Relaxed crystal structures

SrPd4Sn12 (Im-3), relaxed in r2SCAN+rVV10:
{"group": "Im-3", "cell": {"a": 9.436}, "sites": [["Sr", "2a", 0, 0, 0], ["Pd", "8c", 0.25, 0.25, 0.25], ["Sn", "24g", 0, 0.1601, 0.3454]]}

SrSnAs (P4/nmm), relaxed in r2SCAN+rVV10:
{"group": "P4/nmm", "origin": 2, "cell": {"a": 4.428, "c": 9.107}, "sites": [["Sr", "2c", 0.25, 0.25, 0.6708], ["Sn", "2c", 0.25, 0.25, 0.0484], ["As", "2c", 0.25, 0.25, 0.3284]]}

Sr3Sn4As5 (P-3m1), relaxed in r2SCAN+rVV10:
{"group": "P-3m1", "cell": {"a": 4.203, "c": 21.907}, "sites": [["Sr", "1a", 0, 0, 0], ["Sr", "2d", "1/3", "2/3", 0.5844], ["Sn", "2d", "1/3", "2/3", 0.8468], ["Sn", "2c", 0, 0, 0.2571], ["As", "2d", "1/3", "2/3", 0.0904], ["As", "2d", "1/3", "2/3", 0.3173], ["As", "1b", 0, 0, 0.5]]}

Sr3Sn4As4 (C2/m), relaxed in r2SCAN+rVV10:
{"group": "C2/m", "cell": {"a": 14.388, "b": 4.339, "c": 10.125, "beta": 91.85}, "sites": [["Sr", "2a", 0, 0, 0], ["Sr", "4i", 0.7232, 0, 0.1785], ["Sn", "4i", 0.453, 0, 0.3341], ["Sn", "4i", 0.174, 0, 0.5163], ["As", "4i", 0.3645, 0, 0.1022], ["As", "4i", 0.0803, 0, 0.2948]]}

Sr7Sn10As12 (P2/m), relaxed in r2SCAN+rVV10:
{"group": "P2/m", "cell": {"a": 7.343, "b": 4.248, "c": 26.139, "beta": 95}, "sites": [["Sr", "1e", 0.5, 0.5, 0], ["Sr", "2m", 0.7218, 0, 0.1614], ["Sr", "2n", 0.2336, 0.5, 0.1572], ["Sr", "1g", 0.5, 0, 0.5], ["Sr", "1f", 0, 0.5, 0.5], ["Sn", "2m", 0.0402, 0, 0.053], ["Sn", "2m", 0.4307, 0, 0.2873], ["Sn", "2n", 0.9355, 0.5, 0.2864], ["Sn", "2m", 0.7936, 0, 0.3726], ["Sn", "2n", 0.2937, 0.5, 0.3729], ["As", "2m", 0.381, 0, 0.082], ["As", "2n", 0.8546, 0.5, 0.0838], ["As", "2m", 0.084, 0, 0.2341], ["As", "2n", 0.5834, 0.5, 0.2362], ["As", "2m", 0.1429, 0, 0.4247], ["As", "2n", 0.6434, 0.5, 0.4247]]}

Sr7Sn10As12 (P2/m), relaxed in PBEsol:
{"group": "P2/m", "cell": {"a": 7.304, "b": 4.235, "c": 25.953, "beta": 94.92}, "sites": [["Sr", "1e", 0.5, 0.5, 0], ["Sr", "2m", 0.7232, 0, 0.162], ["Sr", "2n", 0.2338, 0.5, 0.1568], ["Sr", "1g", 0.5, 0, 0.5], ["Sr", "1f", 0, 0.5, 0.5], ["Sn", "2m", 0.0402, 0, 0.0535], ["Sn", "2m", 0.4309, 0, 0.2878], ["Sn", "2n", 0.9359, 0.5, 0.2867], ["Sn", "2m", 0.7939, 0, 0.3723], ["Sn", "2n", 0.2939, 0.5, 0.3728], ["As", "2m", 0.3851, 0, 0.0823], ["As", "2n", 0.8508, 0.5, 0.0842], ["As", "2m", 0.085, 0, 0.2341], ["As", "2n", 0.5832, 0.5, 0.2363], ["As", "2m", 0.143, 0, 0.425], ["As", "2n", 0.6437, 0.5, 0.4249]]}

Sr4Sn5As6 (P3m1), relaxed in r2SCAN+rVV10:
{"group": "P3m1", "cell": {"a": 4.265, "c": 27.295}, "sites": [["Sn", "1a", 0, 0, 0], ["As", "1b", "1/3", "2/3", 0.0476], ["Sr", "1c", "2/3", "1/3", 0.1254], ["As", "1a", 0, 0, 0.1917], ["Sr", "1b", "1/3", "2/3", 0.2503], ["Sn", "1c", "2/3", "1/3", 0.3541], ["As", "1a", 0, 0, 0.4006], ["Sr", "1b", "1/3", "2/3", 0.4748], ["As", "1c", "2/3", "1/3", 0.5445], ["Sn", "1a", 0, 0, 0.5943], ["Sn", "1b", "1/3", "2/3", 0.6758], ["As", "1c", "2/3", "1/3", 0.7245], ["Sr", "1a", 0, 0, 0.798], ["As", "1b", "1/3", "2/3", 0.8679], ["Sn", "1c", "2/3", "1/3", 0.9183]]}

SrSnGe (Pnma), relaxed in r2SCAN+rVV10:
{"group": "Pnma", "cell": {"a": 9.114, "b": 6.752, "c": 11.657}, "sites": [["Sr", "4c", 0.0247, 0.25, 0.6845], ["Sr", "4c", 0.815, 0.25, 0.1231], ["Ge", "4c", 0.4243, 0.25, 0.0889], ["Ge", "4c", 0.2098, 0.25, 0.9354], ["Sn", "8d", 0.1714, 0.0334, 0.1279]]}

SrSnGe (P3m1), relaxed in r2SCAN+rVV10:
{"group": "P3m1", "cell": {"a": 4.322, "c": 5.344}, "sites": [["Sr", "1a", 0, 0, 0], ["Sn", "1b", "1/3", "2/3", 0.4341], ["Ge", "1c", "2/3", "1/3", 0.647]]}

SrSnAs (P4/nmm), relaxed in PBEsol:
{"group": "P4/nmm", "origin": 2, "cell": {"a": 4.396, "c": 9.065}, "sites": [["Sr", "2c", 0.25, 0.25, 0.6716], ["Sn", "2c", 0.25, 0.25, 0.0485], ["As", "2c", 0.25, 0.25, 0.3306]]}

Sr7Sn10As12 (C2/m), relaxed in r2SCAN+rVV10:
{"group": "C2/m", "cell": {"a": 52.154, "b": 4.249, "c": 7.343, "beta": 93.07}, "sites": [["Sr", "2d", 0, 0.5, 0.5], ["Sr", "4i", 0.0807, 0, 0.359], ["Sr", "4i", 0.5786, 0, 0.845], ["Sr", "4i", 0.25, 0, 0.7497], ["Sn", "4i", 0.0265, 0, 0.9864], ["Sn", "4i", 0.1436, 0, 0.713], ["Sn", "4i", 0.6432, 0, 0.2078], ["Sn", "4i", 0.1863, 0, 0.3925], ["Sn", "4i", 0.6865, 0, 0.8929], ["As", "4i", 0.041, 0, 0.6601], ["As", "4i", 0.5419, 0, 0.1873], ["As", "4i", 0.117, 0, 0.033], ["As", "4i", 0.6181, 0, 0.5348], ["As", "4i", 0.2124, 0, 0.0695], ["As", "4i", 0.7123, 0, 0.5689]]}

Sr7Sn10As12 (P-1), relaxed in r2SCAN+rVV10:
{"group": "P-1", "cell": {"a": 7.396, "b": 8.63, "c": 25.54, "alpha": 89.2, "beta": 94.81, "gamma": 88.93}, "sites": [["Sr", "2i", 0.5318, 0.7565, 0.0008], ["Sr", "2i", 0.718, 0.008, 0.1556], ["Sr", "2i", 0.7295, 0.5086, 0.1554], ["Sr", "2i", 0.2273, 0.2638, 0.1517], ["Sr", "2i", 0.2379, 0.7523, 0.1566], ["Sr", "1f", 0.5, 0, 0.5], ["Sr", "1h", 0.5, 0.5, 0.5], ["Sr", "2i", -0.0002, 0.25, 0.5], ["Sn", "2i", 0.0353, 0.0132, 0.0534], ["Sn", "2i", 0.105, 0.6121, 0.0229], ["Sn", "2i", 0.4304, 0.0054, 0.283], ["Sn", "2i", 0.4329, 0.5025, 0.2841], ["Sn", "2i", 0.9335, 0.2528, 0.284], ["Sn", "2i", 0.9359, 0.7551, 0.2841], ["Sn", "2i", 0.7946, 0.0047, 0.3708], ["Sn", "2i", 0.7954, 0.5048, 0.3709], ["Sn", "2i", 0.2949, 0.2546, 0.3711], ["Sn", "2i", 0.2956, 0.7548, 0.3709], ["As", "2i", 0.374, 0.001, 0.0816], ["As", "2i", 0.3869, 0.5086, 0.078], ["As", "2i", 0.879, 0.7572, 0.0814], ["As", "2i", 0.845, 0.2586, 0.0733], ["As", "2i", 0.0817, 0.0085, 0.23], ["As", "2i", 0.0835, 0.5039, 0.2322], ["As", "2i", 0.5838, 0.2574, 0.2309], ["As", "2i", 0.5894, 0.7552, 0.2327], ["As", "2i", 0.1434, 0.0022, 0.4235], ["As", "2i", 0.1438, 0.5023, 0.4236], ["As", "2i", 0.6435, 0.2522, 0.4236], ["As", "2i", 0.644, 0.7523, 0.4236]]}
